Relaxed structures from a DFT study of the hcp Ru(0001) / I4/mmm Al4Ca(100) junction

They can include metastable forms and reference structures, such as a clean host or a free molecule. Learned potentials proposed many of the starting structures, and made any amorphous part.

The stack (Al84Ca21Ru145), relaxed in r2SCAN under constraints:
250
Lattice="11.8944 0 0 5.5084 15.8721 0 0 0 33" pbc="T T F"
Ru 3.133 0.363 6.5
Ru 7.835 0.91 6.5
Ru 0.642 1.457 6.5
Ru 5.344 2.005 6.5
Ru 10.045 2.552 6.5
Ru 2.853 3.099 6.5
Ru 7.554 3.646 6.5
Ru 12.256 4.194 6.5
Ru 5.063 4.741 6.5
Ru 9.765 5.288 6.5
Ru 2.572 5.836 6.5
Ru 7.274 6.383 6.5
Ru 11.975 6.93 6.5
Ru 4.782 7.478 6.5
Ru 9.484 8.025 6.5
Ru 14.186 8.572 6.5
Ru 6.993 9.12 6.5
Ru 11.694 9.667 6.5
Ru 4.502 10.214 6.5
Ru 9.203 10.762 6.5
Ru 13.905 11.309 6.5
Ru 6.712 11.856 6.5
Ru 11.414 12.404 6.5
Ru 16.115 12.951 6.5
Ru 8.922 13.498 6.5
Ru 13.624 14.045 6.5
Ru 6.431 14.593 6.5
Ru 11.133 15.14 6.5
Ru 15.835 15.687 6.5
Ru 0.001 0.002 8.615
Ru 4.703 0.55 8.615
Ru 9.404 1.097 8.615
Ru 2.211 1.644 8.615
Ru 6.913 2.192 8.615
Ru 11.615 2.739 8.615
Ru 4.422 3.286 8.615
Ru 9.123 3.833 8.615
Ru 1.931 4.381 8.615
Ru 6.632 4.928 8.615
Ru 11.334 5.475 8.615
Ru 4.141 6.023 8.615
Ru 8.843 6.57 8.615
Ru 13.544 7.117 8.615
Ru 6.352 7.665 8.615
Ru 11.053 8.212 8.615
Ru 3.86 8.759 8.615
Ru 8.562 9.307 8.615
Ru 13.264 9.854 8.615
Ru 6.071 10.401 8.615
Ru 10.772 10.949 8.615
Ru 15.474 11.496 8.615
Ru 8.281 12.043 8.615
Ru 12.983 12.591 8.615
Ru 5.79 13.138 8.615
Ru 10.492 13.685 8.615
Ru 15.193 14.232 8.615
Ru 8.001 14.78 8.615
Ru 12.702 15.327 8.615
Ru 3.132 0.361 10.748
Ru 7.837 0.904 10.736
Ru 5.343 1.993 10.741
Ru 10.046 2.553 10.737
Ru 2.86 3.078 10.73
Ru 7.555 3.646 10.731
Ru 12.253 4.181 10.731
Ru 5.062 4.735 10.729
Ru 9.758 5.284 10.725
Ru 2.581 5.824 10.714
Ru 7.273 6.388 10.729
Ru 11.969 6.914 10.708
Ru 4.785 7.48 10.726
Ru 9.463 8.017 10.722
Ru 14.197 8.577 10.71
Ru 6.99 9.123 10.729
Ru 11.698 9.674 10.712
Ru 4.507 10.219 10.729
Ru 9.196 10.757 10.731
Ru 13.914 11.322 10.718
Ru 6.715 11.863 10.743
Ru 11.421 12.413 10.732
Ru 16.124 12.959 10.739
Ru 8.926 13.5 10.746
Ru 13.627 14.051 10.73
Ru 11.129 15.137 10.745
Ru 15.849 15.691 10.743
Ru 0.645 1.454 10.755
Ru 6.438 14.601 10.753
Ru 9.41 1.085 12.848
Ru 6.918 2.189 12.845
Ru 4.414 3.281 12.843
Ru 1.947 4.354 12.809
Ru 6.628 4.942 12.827
Ru 11.324 5.458 12.828
Ru 4.147 6.033 12.826
Ru 13.55 7.116 12.779
Ru 6.348 7.668 12.849
Ru 11.04 8.199 12.769
Ru 3.851 8.75 12.829
Ru 8.556 9.286 12.85
Ru 13.288 9.852 12.793
Ru 6.075 10.398 12.847
Ru 10.777 10.954 12.812
Ru 15.469 11.479 12.843
Ru 13.005 12.583 12.839
Ru 0.017 0.012 12.889
Ru 4.677 0.53 12.875
Ru 2.211 1.65 12.895
Ru 11.61 2.743 12.867
Ru 9.12 3.848 12.851
Ru 8.851 6.56 12.859
Ru 8.293 12.04 12.864
Ru 5.806 13.151 12.864
Ru 10.496 13.674 12.867
Ru 15.194 14.24 12.859
Ru 8.005 14.787 12.886
Ru 12.687 15.317 12.852
Ru 2.491 5.837 14.799
Ru 12.003 6.963 14.798
Ru 11.722 9.595 14.755
Ru 7.852 0.878 14.938
Ru 5.336 2.007 14.914
Ru 9.96 2.55 14.943
Ru 7.538 3.695 14.917
Ru 12.332 4.275 14.916
Ru 5.041 4.768 14.911
Ru 7.25 6.389 14.945
Ru 4.732 7.478 14.943
Ru 9.579 8.019 14.948
Ru 14.115 8.516 14.915
Ru 4.49 10.18 14.914
Ru 9.277 10.702 14.922
Ru 13.871 11.253 14.949
Ru 11.466 12.325 14.932
Ru 16.116 12.932 14.923
Ru 13.623 14.033 14.929
Ru 3.093 0.373 14.991
Ru 0.645 1.528 15.021
Ru 2.863 3.163 14.953
Ru 9.814 5.288 14.997
Ru 6.964 9.105 14.961
Ru 6.714 11.83 14.964
Ru 8.929 13.499 14.967
Ru 6.466 14.607 15.008
Ru 11.122 15.139 15.003
Ru 15.849 15.713 14.981
Al 6.948 2.2 16.86
Al 11.341 3.129 16.85
Al 8.82 6.614 16.937
Al 8.546 9.245 16.92
Al 15.459 11.479 16.922
Al 8.451 11.918 16.895
Al 10.632 13.523 16.921
Al 15.255 14.242 16.938
Al 4.685 0.646 16.999
Al 4.563 3.297 16.954
Al 6.508 5.057 17.018
Al 6.182 7.69 17.014
Al 3.559 8.84 17.008
Al 6.013 10.392 17.033
Al 5.803 13.074 16.968
Al 0.061 0.103 17.053
Al 9.396 1.131 17.096
Al 8.943 3.94 17.072
Al 13.105 12.589 17.057
Al 12.733 15.332 17.058
Ca 3.482 5.914 17.321
Ca 11.39 10.182 17.308
Ca 11.831 6.423 17.553
Ca 1.91 2.51 17.785
Ca 8.144 14.647 17.879
Al 9.519 8.077 19.283
Al 9.045 5.408 19.438
Al 7.142 9.329 19.377
Al 7.629 11.953 19.411
Al 10.179 12.7 19.428
Al 11.168 15.197 19.365
Al 10.593 1.507 19.544
Al 11.341 4.027 19.453
Al 14.248 7.744 19.546
Al 5.602 13.698 19.577
Al 1.018 0.29 19.72
Al 3.61 0.996 19.668
Al 4.013 3.636 19.676
Al 12.612 11.51 19.704
Ca 7.265 2.547 19.816
Al 1.805 5.1 19.772
Ca 14.29 14.448 19.841
Ca 5.721 6.515 19.949
Al 11.944 8.921 19.862
Ca 4.144 10.54 19.857
Al 9.96 3.511 21.708
Al 8.325 7.587 21.704
Al 11.657 13.358 21.663
Al 6.827 0.041 21.771
Al 9.2 1.011 21.838
Al 7.777 5.013 21.778
Al 6.081 8.983 21.824
Ca 9.918 10.492 21.838
Al 6.626 11.542 21.835
Al 16.326 12.998 21.833
Ca 8.405 14.424 21.829
Al 16.953 15.552 21.791
Al 4.731 1.599 21.919
Ca 1.371 2.613 21.884
Al 5.384 4.118 21.882
Al 3.147 5.535 21.926
Ca 11.556 6.473 21.865
Al 3.711 8.076 21.85
Al 13.408 9.496 21.885
Al 13.971 12.059 21.866
Al 0.944 0.108 24.029
Al 3.28 1.053 24.029
Al 10.618 1.533 24.029
Ca 7.261 2.565 24.029
Al 3.904 3.596 24.029
Al 11.242 4.076 24.029
Al 13.578 5.021 24.029
Al 9.022 5.501 24.029
Ca 5.665 6.533 24.029
Al 14.202 7.564 24.029
Al 9.646 8.044 24.029
Al 11.982 8.989 24.029
Al 7.425 9.469 24.029
Ca 4.068 10.501 24.029
Al 12.605 11.532 24.029
Al 8.049 12.012 24.029
Al 10.385 12.957 24.029
Al 5.829 13.437 24.029
Ca 14.366 14.469 24.029
Al 11.009 15.5 24.029
Al 6.891 0.108 26.23
Al 9.227 1.053 26.23
Al 4.671 1.533 26.23
Ca 1.314 2.565 26.23
Al 9.851 3.596 26.23
Al 5.295 4.076 26.23
Al 7.631 5.021 26.23
Al 3.075 5.501 26.23
Ca 11.612 6.533 26.23
Al 8.255 7.564 26.23
Al 3.698 8.044 26.23
Al 6.034 8.989 26.23
Al 13.373 9.469 26.23
Ca 10.015 10.501 26.23
Al 6.658 11.532 26.23
Al 13.996 12.012 26.23
Al 16.332 12.957 26.23
Al 11.776 13.437 26.23
Ca 8.419 14.469 26.23
Al 16.956 15.5 26.23

The stack (Al80Ca20Ru145), relaxed in r2SCAN under constraints:
245
Lattice="11.8944 0 0 5.5084 15.8721 0 0 0 33" pbc="T T F"
Ru 3.133 0.363 6.5
Ru 7.835 0.91 6.5
Ru 0.642 1.457 6.5
Ru 5.344 2.005 6.5
Ru 10.045 2.552 6.5
Ru 2.853 3.099 6.5
Ru 7.554 3.646 6.5
Ru 12.256 4.194 6.5
Ru 5.063 4.741 6.5
Ru 9.765 5.288 6.5
Ru 2.572 5.836 6.5
Ru 7.274 6.383 6.5
Ru 11.975 6.93 6.5
Ru 4.782 7.478 6.5
Ru 9.484 8.025 6.5
Ru 14.186 8.572 6.5
Ru 6.993 9.12 6.5
Ru 11.694 9.667 6.5
Ru 4.502 10.214 6.5
Ru 9.203 10.762 6.5
Ru 13.905 11.309 6.5
Ru 6.712 11.856 6.5
Ru 11.414 12.404 6.5
Ru 16.115 12.951 6.5
Ru 8.922 13.498 6.5
Ru 13.624 14.045 6.5
Ru 6.431 14.593 6.5
Ru 11.133 15.14 6.5
Ru 15.835 15.687 6.5
Ru 0.001 0.002 8.615
Ru 4.703 0.55 8.615
Ru 9.404 1.097 8.615
Ru 2.211 1.644 8.615
Ru 6.913 2.192 8.615
Ru 11.615 2.739 8.615
Ru 4.422 3.286 8.615
Ru 9.123 3.833 8.615
Ru 1.931 4.381 8.615
Ru 6.632 4.928 8.615
Ru 11.334 5.475 8.615
Ru 4.141 6.023 8.615
Ru 8.843 6.57 8.615
Ru 13.544 7.117 8.615
Ru 6.352 7.665 8.615
Ru 11.053 8.212 8.615
Ru 3.86 8.759 8.615
Ru 8.562 9.307 8.615
Ru 13.264 9.854 8.615
Ru 6.071 10.401 8.615
Ru 10.772 10.949 8.615
Ru 15.474 11.496 8.615
Ru 8.281 12.043 8.615
Ru 12.983 12.591 8.615
Ru 5.79 13.138 8.615
Ru 10.492 13.685 8.615
Ru 15.193 14.232 8.615
Ru 8.001 14.78 8.615
Ru 12.702 15.327 8.615
Ru 3.136 0.362 10.746
Ru 7.838 0.902 10.741
Ru 0.641 1.448 10.746
Ru 5.346 1.994 10.724
Ru 10.045 2.556 10.742
Ru 2.849 3.088 10.73
Ru 7.566 3.656 10.739
Ru 12.25 4.198 10.733
Ru 5.073 4.738 10.72
Ru 9.771 5.294 10.738
Ru 2.57 5.829 10.714
Ru 7.284 6.388 10.744
Ru 11.966 6.92 10.728
Ru 4.801 7.479 10.728
Ru 9.476 8.022 10.737
Ru 14.198 8.578 10.721
Ru 6.988 9.119 10.732
Ru 11.7 9.665 10.724
Ru 9.191 10.763 10.736
Ru 13.912 11.306 10.726
Ru 6.698 11.85 10.743
Ru 11.418 12.415 10.722
Ru 16.112 12.953 10.748
Ru 8.916 13.501 10.739
Ru 13.637 14.055 10.739
Ru 6.43 14.592 10.737
Ru 11.141 15.149 10.73
Ru 15.841 15.679 10.74
Ru 4.508 10.219 10.751
Ru 9.414 1.076 12.839
Ru 6.913 2.2 12.836
Ru 11.614 2.752 12.848
Ru 4.427 3.284 12.815
Ru 1.931 4.373 12.83
Ru 6.628 4.939 12.837
Ru 4.144 6.009 12.805
Ru 13.544 7.12 12.795
Ru 11.065 8.217 12.827
Ru 3.865 8.752 12.834
Ru 8.541 9.306 12.847
Ru 13.268 9.852 12.826
Ru 10.777 10.954 12.796
Ru 8.257 12.048 12.848
Ru 12.993 12.593 12.827
Ru 10.49 13.71 12.824
Ru 4.711 0.539 12.878
Ru 2.203 1.652 12.863
Ru 9.135 3.861 12.853
Ru 11.333 5.473 12.893
Ru 8.863 6.552 12.879
Ru 6.385 7.661 12.885
Ru 6.078 10.381 12.901
Ru 15.454 11.5 12.877
Ru 5.782 13.124 12.857
Ru 15.201 14.228 12.9
Ru 7.995 14.784 12.871
Ru 12.694 15.311 12.879
Ru 5.51 15.856 12.883
Ru 5.349 2.052 14.848
Ru 2.56 5.86 14.812
Ru 11.415 12.395 14.79
Ru 7.823 0.956 14.907
Ru 9.987 2.543 14.892
Ru 2.907 3.137 14.908
Ru 7.548 3.63 14.918
Ru 5.006 4.722 14.905
Ru 12.029 6.976 14.914
Ru 4.779 7.408 14.896
Ru 9.529 8.075 14.896
Ru 14.171 8.533 14.869
Ru 11.664 9.707 14.897
Ru 9.238 10.777 14.898
Ru 13.804 11.29 14.927
Ru 8.972 13.477 14.949
Ru 3.153 0.409 14.971
Ru 0.593 1.475 14.963
Ru 12.312 4.223 14.979
Ru 9.805 5.286 15.02
Ru 7.307 6.336 14.998
Ru 7.022 9.097 15.001
Ru 4.458 10.197 14.966
Ru 6.673 11.842 14.962
Ru 16.12 12.908 14.991
Ru 13.594 14.002 14.985
Ru 6.445 14.551 14.953
Ru 11.135 15.121 14.974
Ru 15.833 15.705 14.969
Al 2.017 1.923 16.926
Al 8.447 2.382 16.945
Al 11.29 2.869 16.943
Al 3.849 8.509 16.87
Al 8.252 11.902 16.929
Al 8.19 14.746 16.929
Al 12.942 15.504 16.949
Al 6.414 4.516 16.98
Al 11.553 5.65 17.021
Al 8.992 6.833 16.951
Al 6.273 7.435 16.969
Al 9.951 9.579 16.959
Al 5.93 10.396 16.997
Al 15.196 11.492 16.993
Al 15.318 14.235 16.988
Al 5.629 15.804 16.968
Ca 3.077 5.04 17.423
Ca 12.897 8.817 17.431
Ca 4.827 1.157 17.488
Ca 11.518 12.756 17.461
Ca 5.769 12.99 19.124
Al 1.816 0.131 19.237
Al 10.421 7.69 19.184
Al 4.132 10.056 19.231
Al 5.157 3.616 19.348
Al 12.253 3.82 19.267
Al 5.589 6.213 19.292
Al 3.25 7.539 19.319
Al 13.639 11.26 19.283
Al 9.505 14.475 19.33
Al 7.245 1.976 19.371
Al 2.727 2.616 19.381
Ca 8.906 4.813 19.445
Al 12.754 6.424 19.363
Al 11.152 10.28 19.369
Al 14.176 13.849 19.359
Al 11.955 15.301 19.405
Ca 10.375 0.936 19.474
Ca 7.387 8.983 19.525
Al 9.045 11.882 19.469
Al 1.23 2 21.484
Al 10.902 3.39 21.545
Al 4.688 7.935 21.507
Al 14.966 11.835 21.49
Ca 11.617 12.862 21.54
Al 15.625 14.361 21.539
Al 6.066 15.334 21.508
Al 13.414 15.79 21.539
Ca 4.564 1.007 21.59
Al 8.561 2.46 21.602
Al 6.38 3.932 21.618
Ca 2.991 4.998 21.556
Al 11.447 5.935 21.567
Al 6.908 6.485 21.561
Al 9.256 7.386 21.554
Ca 13.185 8.9 21.602
Al 9.832 9.942 21.596
Al 5.309 10.473 21.551
Al 7.628 11.396 21.598
Al 8.269 13.92 21.557
Ca 10.484 0.982 23.746
Al 7.126 2.013 23.746
Al 2.57 2.493 23.746
Al 4.906 3.439 23.746
Al 12.244 3.919 23.746
Ca 8.887 4.95 23.746
Al 5.53 5.981 23.746
Al 12.868 6.461 23.746
Al 3.31 7.407 23.746
Al 10.648 7.887 23.746
Ca 7.291 8.918 23.746
Al 3.933 9.95 23.746
Al 11.272 10.429 23.746
Al 13.608 11.375 23.746
Al 9.051 11.855 23.746
Ca 5.694 12.886 23.746
Al 14.231 13.918 23.746
Al 9.675 14.397 23.746
Al 12.011 15.343 23.746
Al 7.455 15.823 23.746
Ca 4.536 0.982 25.946
Al 1.179 2.013 25.946
Al 8.518 2.493 25.946
Al 10.853 3.439 25.946
Al 6.297 3.919 25.946
Ca 2.94 4.95 25.946
Al 11.477 5.981 25.946
Al 6.921 6.461 25.946
Al 9.257 7.407 25.946
Al 4.701 7.887 25.946
Ca 13.238 8.918 25.946
Al 9.881 9.95 25.946
Al 5.324 10.429 25.946
Al 7.66 11.375 25.946
Al 14.999 11.855 25.946
Ca 11.641 12.886 25.946
Al 8.284 13.918 25.946
Al 15.622 14.397 25.946
Al 6.064 15.343 25.946
Al 13.402 15.823 25.946

The stack (Al80Ca20Ru145), relaxed in r2SCAN under constraints:
245
Lattice="11.8944 0 0 5.5084 15.8721 0 0 0 33" pbc="T T F"
Ru 3.133 0.363 6.5
Ru 7.835 0.91 6.5
Ru 0.642 1.457 6.5
Ru 5.344 2.005 6.5
Ru 10.045 2.552 6.5
Ru 2.853 3.099 6.5
Ru 7.554 3.646 6.5
Ru 12.256 4.194 6.5
Ru 5.063 4.741 6.5
Ru 9.765 5.288 6.5
Ru 2.572 5.836 6.5
Ru 7.274 6.383 6.5
Ru 11.975 6.93 6.5
Ru 4.782 7.478 6.5
Ru 9.484 8.025 6.5
Ru 14.186 8.572 6.5
Ru 6.993 9.12 6.5
Ru 11.694 9.667 6.5
Ru 4.502 10.214 6.5
Ru 9.203 10.762 6.5
Ru 13.905 11.309 6.5
Ru 6.712 11.856 6.5
Ru 11.414 12.404 6.5
Ru 16.115 12.951 6.5
Ru 8.922 13.498 6.5
Ru 13.624 14.045 6.5
Ru 6.431 14.593 6.5
Ru 11.133 15.14 6.5
Ru 15.835 15.687 6.5
Ru 0.001 0.002 8.615
Ru 4.703 0.55 8.615
Ru 9.404 1.097 8.615
Ru 2.211 1.644 8.615
Ru 6.913 2.192 8.615
Ru 11.615 2.739 8.615
Ru 4.422 3.286 8.615
Ru 9.123 3.833 8.615
Ru 1.931 4.381 8.615
Ru 6.632 4.928 8.615
Ru 11.334 5.475 8.615
Ru 4.141 6.023 8.615
Ru 8.843 6.57 8.615
Ru 13.544 7.117 8.615
Ru 6.352 7.665 8.615
Ru 11.053 8.212 8.615
Ru 3.86 8.759 8.615
Ru 8.562 9.307 8.615
Ru 13.264 9.854 8.615
Ru 6.071 10.401 8.615
Ru 10.772 10.949 8.615
Ru 15.474 11.496 8.615
Ru 8.281 12.043 8.615
Ru 12.983 12.591 8.615
Ru 5.79 13.138 8.615
Ru 10.492 13.685 8.615
Ru 15.193 14.232 8.615
Ru 8.001 14.78 8.615
Ru 12.702 15.327 8.615
Ru 3.138 0.375 10.732
Ru 7.836 0.901 10.737
Ru 5.341 2.003 10.745
Ru 10.045 2.543 10.746
Ru 2.853 3.093 10.741
Ru 7.551 3.651 10.74
Ru 12.259 4.183 10.739
Ru 5.072 4.743 10.744
Ru 9.767 5.291 10.735
Ru 2.582 5.826 10.734
Ru 7.285 6.38 10.736
Ru 11.975 6.918 10.717
Ru 4.793 7.479 10.742
Ru 9.481 8.013 10.728
Ru 14.202 8.569 10.729
Ru 6.99 9.124 10.735
Ru 11.703 9.669 10.718
Ru 4.502 10.22 10.726
Ru 9.21 10.756 10.722
Ru 13.916 11.314 10.748
Ru 6.7 11.855 10.734
Ru 11.422 12.396 10.724
Ru 16.102 12.942 10.739
Ru 8.926 13.507 10.72
Ru 13.618 14.043 10.741
Ru 6.424 14.594 10.737
Ru 11.144 15.148 10.735
Ru 15.833 15.687 10.734
Ru 0.646 1.458 10.751
Ru 6.919 2.169 12.838
Ru 9.12 3.847 12.844
Ru 1.939 4.374 12.85
Ru 11.34 5.466 12.849
Ru 4.147 6.024 12.844
Ru 13.541 7.097 12.814
Ru 6.394 7.649 12.843
Ru 11.061 8.211 12.804
Ru 8.581 9.309 12.828
Ru 13.263 9.849 12.817
Ru 10.779 10.937 12.829
Ru 8.291 12.043 12.793
Ru 10.501 13.681 12.818
Ru 15.179 14.214 12.844
Ru 7.995 14.797 12.816
Ru 11.889 -0.001 12.866
Ru 4.688 0.528 12.867
Ru 9.395 1.078 12.867
Ru 2.218 1.639 12.887
Ru 11.607 2.743 12.868
Ru 4.416 3.299 12.868
Ru 6.638 4.952 12.857
Ru 8.848 6.563 12.891
Ru 3.898 8.776 12.853
Ru 6.05 10.402 12.856
Ru 15.486 11.472 12.906
Ru 12.964 12.59 12.873
Ru 5.768 13.139 12.85
Ru 12.706 15.314 12.89
Ru 11.965 6.954 14.835
Ru 8.922 13.49 14.78
Ru 5.337 2.016 14.901
Ru 2.854 3.142 14.929
Ru 7.498 3.635 14.884
Ru 12.292 4.208 14.926
Ru 4.836 7.479 14.895
Ru 9.54 8.058 14.912
Ru 14.212 8.505 14.863
Ru 7.035 9.16 14.894
Ru 11.705 9.624 14.876
Ru 9.181 10.793 14.901
Ru 6.762 11.867 14.899
Ru 11.31 12.372 14.921
Ru 6.481 14.563 14.946
Ru 15.822 15.641 14.924
Ru 3.135 0.319 14.962
Ru 7.818 0.909 14.954
Ru 0.639 1.472 14.974
Ru 9.98 2.556 14.952
Ru 5.06 4.732 14.951
Ru 9.813 5.312 14.986
Ru 2.561 5.86 14.95
Ru 7.301 6.387 15.018
Ru 4.528 10.18 15.004
Ru 13.855 11.281 14.958
Ru 16.077 12.946 14.953
Ru 13.623 13.992 14.987
Ru 11.095 15.092 14.975
Al 11.383 2.936 16.915
Al 6.008 3.357 16.937
Al 8.792 3.939 16.949
Al 3.458 7.531 16.923
Al 6.341 7.93 16.922
Al 13.394 9.538 16.884
Al 5.748 12.95 16.924
Al 5.547 15.747 16.904
Al 4.882 0.689 16.962
Al 9.452 0.988 16.952
Al 3.525 4.699 16.986
Al 8.971 6.744 17.017
Al 7.416 10.618 16.97
Al 15.306 11.534 16.971
Al 12.671 12.553 16.998
Al 12.771 15.303 16.981
Ca 10.436 9.818 17.414
Ca 9.005 13.71 17.447
Ca 2.166 1.95 17.545
Ca 12.344 5.959 17.46
Al 7.848 8.673 19.147
Al 11.114 1.045 19.244
Al 13.478 11.055 19.202
Ca 15.1 13.968 19.164
Al 4.664 2.88 19.289
Al 9.659 4.86 19.308
Ca 6.268 5.775 19.327
Al 12.637 8.509 19.294
Al 11.103 12.242 19.29
Al 11.628 14.827 19.335
Al 6.895 15.337 19.296
Al 3.857 0.338 19.406
Al 11.949 3.515 19.414
Al 2.463 4.376 19.437
Al 2.917 6.946 19.439
Al 10.207 7.448 19.351
Ca 4.715 9.798 19.384
Al 8.646 11.235 19.359
Ca 7.815 1.899 19.482
Al 6.483 12.742 19.45
Al 9.872 0.379 21.514
Al 5.323 0.856 21.526
Al 10.484 2.928 21.517
Al 8.283 4.351 21.54
Al 8.881 6.883 21.531
Al 6.688 8.318 21.515
Al 14.01 8.836 21.524
Al 14.631 11.374 21.536
Al 12.415 12.779 21.506
Ca 9.044 13.783 21.535
Al 5.685 14.816 21.548
Al 13.043 15.305 21.54
Ca 1.956 1.908 21.593
Al 5.946 3.406 21.556
Al 3.782 4.877 21.603
Ca 12.259 5.915 21.558
Al 4.351 7.42 21.573
Ca 10.635 9.847 21.595
Al 7.27 10.86 21.553
Al 5.056 12.282 21.573
Al 3.918 0.395 23.735
Al 11.257 0.874 23.735
Ca 7.899 1.906 23.735
Al 4.542 2.937 23.735
Al 11.88 3.417 23.735
Al 2.322 4.363 23.735
Al 9.66 4.842 23.735
Ca 6.303 5.874 23.735
Al 2.946 6.905 23.735
Al 10.284 7.385 23.735
Al 12.62 8.331 23.735
Al 8.064 8.81 23.735
Ca 4.706 9.842 23.735
Al 13.243 10.873 23.735
Al 8.687 11.353 23.735
Al 11.023 12.299 23.735
Al 6.467 12.778 23.735
Ca 15.004 13.81 23.735
Al 11.647 14.841 23.735
Al 7.091 15.321 23.735
Al 9.866 0.395 25.935
Al 5.31 0.874 25.935
Ca 1.952 1.906 25.935
Al 10.489 2.937 25.935
Al 5.933 3.417 25.935
Al 8.269 4.363 25.935
Al 3.713 4.842 25.935
Ca 12.25 5.874 25.935
Al 8.893 6.905 25.935
Al 4.337 7.385 25.935
Al 6.673 8.331 25.935
Al 14.011 8.81 25.935
Ca 10.654 9.842 25.935
Al 7.296 10.873 25.935
Al 14.635 11.353 25.935
Al 5.076 12.299 25.935
Al 12.414 12.778 25.935
Ca 9.057 13.81 25.935
Al 5.7 14.841 25.935
Al 13.038 15.321 25.935
